Relaxed surfaces of HfNi3 (I4/mmm)

Miller indices refer to the conventional cell with roughly a = 3.7 Å, c = 14.9 Å. A slab's termination, or an adsorbate's site, needn't be the most stable one. Unless it was free, the lattice is the bulk crystal's, which may come from another functional.

A (001) slab (4 Hf and 12 Ni atoms), relaxed in r2SCAN with the first 8 atoms held:
16
Lattice="3.6932 0 0 0 3.6932 0 0 0 27.9858" pbc="T T F"
Ni 1.847 0 11.203
Ni 0 1.847 11.203
Ni 0 0 12.998
Hf 1.847 1.847 13.08
Ni 1.847 0 14.906
Ni 0 1.847 14.906
Hf 0 0 16.733
Ni 1.847 1.847 16.814
Ni 1.847 0 7.582
Ni 0 1.847 7.582
Ni 0 0 9.326
Hf 1.847 1.847 9.328
Ni 1.847 0 18.629
Ni 0 1.847 18.629
Ni 1.847 1.847 20.216
Hf 0 0 20.539

A (114) slab (10 Hf and 30 Ni atoms), relaxed in r2SCAN:
40
Lattice="5.2229 0 0 2.6115 9.0625 0 0 0 23.6013" pbc="T T F"
Hf 5.223 2.98 7.508
Hf 2.611 7.586 7.537
Ni 1.391 0.752 7.629
Ni 3.832 0.752 7.629
Ni 2.611 3.072 7.63
Ni 3.915 5.284 7.596
Ni 6.531 5.284 7.596
Ni 5.223 7.552 7.552
Ni 2.611 6.026 9.623
Hf 5.223 6.083 9.646
Hf 2.611 1.517 9.686
Ni 5.223 1.562 9.655
Ni 1.284 3.776 9.656
Ni 3.939 3.776 9.656
Ni 3.89 8.305 9.693
Ni 6.556 8.305 9.693
Hf 5.223 0.01 11.805
Ni 2.611 0.059 11.837
Ni 1.306 2.29 11.801
Ni 3.917 2.29 11.801
Ni 5.223 4.521 11.765
Hf 2.611 4.57 11.796
Ni 3.912 6.821 11.801
Ni 6.534 6.821 11.801
Ni 1.327 0.803 13.945
Ni 3.896 0.803 13.945
Ni 2.611 3.017 13.947
Hf 5.223 3.063 13.916
Ni 3.89 5.337 13.909
Ni 6.556 5.337 13.909
Ni 2.611 7.617 13.978
Hf 5.223 7.56 13.955
Ni 5.223 1.508 15.971
Ni 1.221 3.828 15.972
Ni 4.002 3.828 15.972
Ni 5.223 6.09 16.05
Ni 3.915 8.358 16.005
Ni 6.531 8.358 16.005
Hf 2.611 1.6 16.093
Hf 2.611 6.056 16.064

A (116) slab (24 Hf and 72 Ni atoms), relaxed in r2SCAN:
96
Lattice="5.2229 0 0 0 21.5618 0 0 0 25.7639" pbc="T T F"
Ni 1.293 3.568 7.694
Ni 3.93 3.568 7.694
Hf 0 5.733 7.995
Hf 0 16.498 8.049
Ni 2.611 5.776 8.091
Ni 2.611 16.858 8.242
Ni 1.238 18.789 8.392
Ni 3.985 18.789 8.392
Ni 1.315 7.932 8.508
Ni 3.908 7.932 8.508
Hf 2.611 21.012 8.807
Ni 0 10.134 8.902
Hf 2.611 10.184 8.881
Ni 0 20.961 8.857
Ni 1.219 1.593 9.262
Ni 4.004 1.593 9.262
Ni 1.203 12.338 9.408
Ni 4.02 12.338 9.408
Hf 2.611 14.55 9.537
Hf 2.611 3.827 9.776
Ni 0 3.865 9.8
Ni 0 14.592 9.751
Ni 1.288 6.043 10.24
Ni 3.935 6.043 10.24
Ni 1.271 16.734 10.211
Ni 3.952 16.734 10.211
Ni 2.611 18.985 10.517
Ni 2.611 8.252 10.644
Hf 0 19.052 10.597
Hf 0 8.287 10.68
Ni 1.329 21.243 11.047
Ni 3.894 21.243 11.047
Ni 1.324 10.464 11.125
Ni 3.899 10.464 11.125
Hf 0 1.889 11.494
Ni 2.611 1.921 11.525
Ni 2.611 12.736 11.516
Hf 0 12.682 11.61
Ni 1.349 14.898 11.933
Ni 3.874 14.898 11.933
Ni 1.301 4.136 12.02
Ni 3.922 4.136 12.02
Ni 0 6.326 12.445
Ni 0 17.104 12.372
Hf 2.611 17.156 12.445
Hf 2.611 6.381 12.481
Ni 1.31 19.36 12.829
Ni 3.913 19.36 12.829
Ni 1.31 8.582 12.935
Ni 3.913 8.582 12.935
Hf 2.611 -0.001 13.283
Ni 0 0.054 13.319
Hf 2.611 10.786 13.319
Ni 0 10.838 13.392
Ni 1.301 2.244 13.744
Ni 3.922 2.244 13.744
Ni 1.349 13.044 13.831
Ni 3.874 13.044 13.831
Ni 2.611 4.459 14.239
Ni 2.611 15.206 14.248
Hf 0 15.26 14.154
Hf 0 4.491 14.27
Ni 1.324 17.477 14.639
Ni 3.899 17.477 14.639
Ni 1.329 6.699 14.717
Ni 3.894 6.699 14.717
Hf 0 19.655 15.084
Ni 2.611 19.69 15.12
Hf 0 8.889 15.167
Ni 2.611 8.957 15.247
Ni 1.288 0.337 15.524
Ni 3.935 0.337 15.524
Ni 1.271 11.208 15.553
Ni 3.952 11.208 15.553
Ni 0 2.515 15.964
Hf 2.611 2.553 15.988
Ni 0 13.35 16.013
Hf 2.611 13.392 16.227
Ni 1.203 15.604 16.356
Ni 4.02 15.604 16.356
Ni 1.219 4.787 16.502
Ni 4.004 4.787 16.502
Ni 0 6.981 16.907
Ni 0 17.808 16.862
Hf 2.611 17.758 16.883
Hf 2.611 6.93 16.956
Ni 1.315 20.01 17.256
Ni 3.908 20.01 17.256
Ni 1.238 9.152 17.372
Ni 3.985 9.152 17.372
Ni 2.611 11.084 17.522
Ni 2.611 0.604 17.673
Hf 0 11.444 17.715
Hf 0 0.647 17.769
Ni 1.293 2.812 18.07
Ni 3.93 2.812 18.07

A (112) slab (20 Hf and 60 Ni atoms), relaxed in r2SCAN:
80
Lattice="5.2229 0 0 0 15.706 0 0 0 27.3142" pbc="T T F"
Ni 1.367 0.287 7.696
Ni 3.856 0.287 7.696
Hf 0 13.853 8.136
Hf 0 5.978 8.205
Ni 2.611 13.917 8.217
Ni 2.611 6.083 8.29
Ni 1.389 3.945 8.827
Ni 3.834 3.945 8.827
Ni 1.408 11.765 8.84
Ni 3.815 11.765 8.84
Hf 0 1.775 9.308
Ni 2.611 1.761 9.253
Hf 0 9.636 9.32
Ni 2.611 9.58 9.342
Ni 1.288 7.44 9.894
Ni 3.935 7.44 9.894
Ni 1.278 15.249 9.976
Ni 3.945 15.249 9.976
Hf 2.611 5.235 10.622
Ni 0 5.293 10.577
Ni 0 13.099 10.581
Hf 2.611 13.075 10.627
Ni 1.298 3.043 11.225
Ni 3.925 3.043 11.225
Ni 1.285 10.876 11.217
Ni 3.938 10.876 11.217
Ni 0 8.678 11.746
Ni 0 0.836 11.777
Hf 2.611 0.902 11.77
Hf 2.611 8.745 11.779
Ni 1.293 6.551 12.437
Ni 3.93 6.551 12.437
Ni 1.295 14.403 12.432
Ni 3.928 14.403 12.432
Hf 0 4.332 13.044
Hf 0 12.186 13.041
Ni 2.611 4.416 13.085
Ni 2.611 12.267 13.083
Ni 1.317 2.19 13.657
Ni 3.905 2.19 13.657
Ni 1.315 10.043 13.657
Ni 3.908 10.043 13.657
Ni 2.611 7.818 14.232
Ni 2.611 15.669 14.229
Hf 0 0.047 14.27
Hf 0 7.899 14.273
Ni 1.295 5.682 14.882
Ni 3.928 5.682 14.882
Ni 1.293 13.534 14.878
Ni 3.93 13.534 14.878
Ni 0 3.544 15.537
Hf 2.611 3.477 15.544
Hf 2.611 11.34 15.536
Ni 0 11.408 15.568
Ni 1.298 1.337 16.089
Ni 3.925 1.337 16.089
Ni 1.285 9.21 16.097
Ni 3.938 9.21 16.097
Ni 0 6.986 16.733
Hf 2.611 7.011 16.687
Ni 0 14.793 16.737
Hf 2.611 14.85 16.692
Ni 1.278 4.837 17.339
Ni 3.945 4.837 17.339
Ni 1.288 12.646 17.42
Ni 3.935 12.646 17.42
Hf 0 2.604 18.006
Hf 0 10.45 17.995
Ni 2.611 10.505 17.973
Ni 2.611 2.619 18.061
Ni 1.389 0.434 18.487
Ni 3.834 0.434 18.487
Ni 1.408 8.32 18.474
Ni 3.815 8.32 18.474
Ni 2.611 14.002 19.024
Ni 2.611 6.169 19.097
Hf 0 14.108 19.109
Hf 0 6.232 19.178
Ni 1.367 4.092 19.618
Ni 3.856 4.092 19.618

A (100) slab (12 Hf and 36 Ni atoms), relaxed in r2SCAN:
48
Lattice="3.6932 0 0 0 14.8122 0 0 0 24.2329" pbc="T T F"
Hf 0 1.848 7.448
Hf 0 12.964 7.448
Ni 0 5.543 7.567
Ni 1.847 7.406 7.595
Ni 0 9.269 7.567
Ni 1.847 0 7.691
Ni 1.847 3.703 7.658
Ni 1.847 11.109 7.658
Ni 0 0 9.312
Ni 1.847 1.835 9.291
Ni 0 3.639 9.318
Ni 0 7.406 9.314
Ni 0 11.173 9.318
Ni 1.847 12.977 9.291
Hf 1.847 5.575 9.357
Hf 1.847 9.237 9.357
Ni 1.847 0 11.139
Hf 0 1.883 11.186
Ni 1.847 3.7 11.189
Ni 0 5.627 11.216
Ni 1.847 7.406 11.236
Ni 0 9.185 11.216
Ni 1.847 11.112 11.189
Hf 0 12.929 11.186
Ni 0 0 12.996
Ni 1.847 1.779 13.017
Ni 0 3.706 13.044
Hf 1.847 5.523 13.047
Hf 1.847 9.289 13.047
Ni 0 11.106 13.044
Ni 1.847 13.033 13.017
Ni 0 7.406 13.094
Ni 1.847 0 14.919
Hf 0 1.831 14.875
Ni 1.847 3.767 14.915
Ni 0 5.571 14.942
Ni 1.847 7.406 14.921
Ni 0 9.241 14.942
Ni 1.847 11.045 14.915
Hf 0 12.982 14.875
Ni 0 7.406 16.542
Ni 0 0 16.638
Ni 0 3.703 16.575
Ni 0 11.109 16.575
Ni 1.847 1.863 16.666
Ni 1.847 12.95 16.666
Hf 1.847 5.558 16.785
Hf 1.847 9.254 16.785
